Relaxed point defects in PdAu17Al36 (P4/mmm)

Each is one defect in a periodic cell, named by the atoms that it adds and removes. Nearby atoms may have rearranged, and its site needn't be the most stable one. Unless it was free, the lattice is the bulk crystal's, which may come from another functional.

One interstitial H atom (Al36Au17HPd), relaxed in r2SCAN with the lattice free:
55
Lattice="0.0001 -0.0002 6.0239 12.7317 -0.0329 -0.0002 -0.0329 12.7326 0.0004" pbc="T T T"
Al 10.601 -0.003 1.514
Al -0.004 2.058 1.462
Al 4.225 2.092 1.496
Al 8.476 2.115 1.496
Al 2.109 4.209 1.496
Al 6.356 4.225 1.493
Al 10.606 4.224 1.491
Al 4.242 6.34 1.493
Al 8.485 6.35 1.494
Al -0.001 6.351 1.492
Al 2.132 8.459 1.496
Al 6.366 8.469 1.494
Al 10.616 8.468 1.493
Al 0.013 10.583 1.515
Al 4.241 10.59 1.491
Al 8.484 10.6 1.493
Al 2.042 12.713 1.463
Al 6.335 12.715 1.492
Au 2.104 2.088 3.001
Au 6.352 2.103 3.001
Au 10.607 2.12 3.001
Au 2.12 6.336 3.001
Au 6.364 6.347 3.001
Au 10.609 6.346 3.001
Au 2.136 10.591 3.002
Au 6.362 10.593 3.001
Au 10.606 10.591 3.001
Al 10.601 -0.003 4.488
Al -0.003 2.058 4.54
Al 4.226 2.092 4.507
Al 8.476 2.115 4.506
Al 2.109 4.209 4.507
Al 6.356 4.225 4.509
Al 10.606 4.224 4.512
Al 4.242 6.34 4.509
Al 8.485 6.35 4.509
Al -0.001 6.351 4.511
Al 2.132 8.459 4.506
Al 6.366 8.469 4.509
Al 10.616 8.468 4.509
Al 0.013 10.583 4.488
Al 4.241 10.59 4.512
Al 8.484 10.6 4.51
Al 2.042 12.712 4.54
Al 6.335 12.715 4.511
Au 8.492 -0.006 6.013
Au -0.007 4.221 6.013
Au 4.233 4.216 6.013
Au 8.479 4.231 6.013
Au 0.012 8.473 6.013
Au 4.247 8.463 6.013
Au 8.492 8.476 6.013
H 11.53 11.473 6.013
Au 4.205 12.708 6.014
Pd 12.666 12.652 6.013
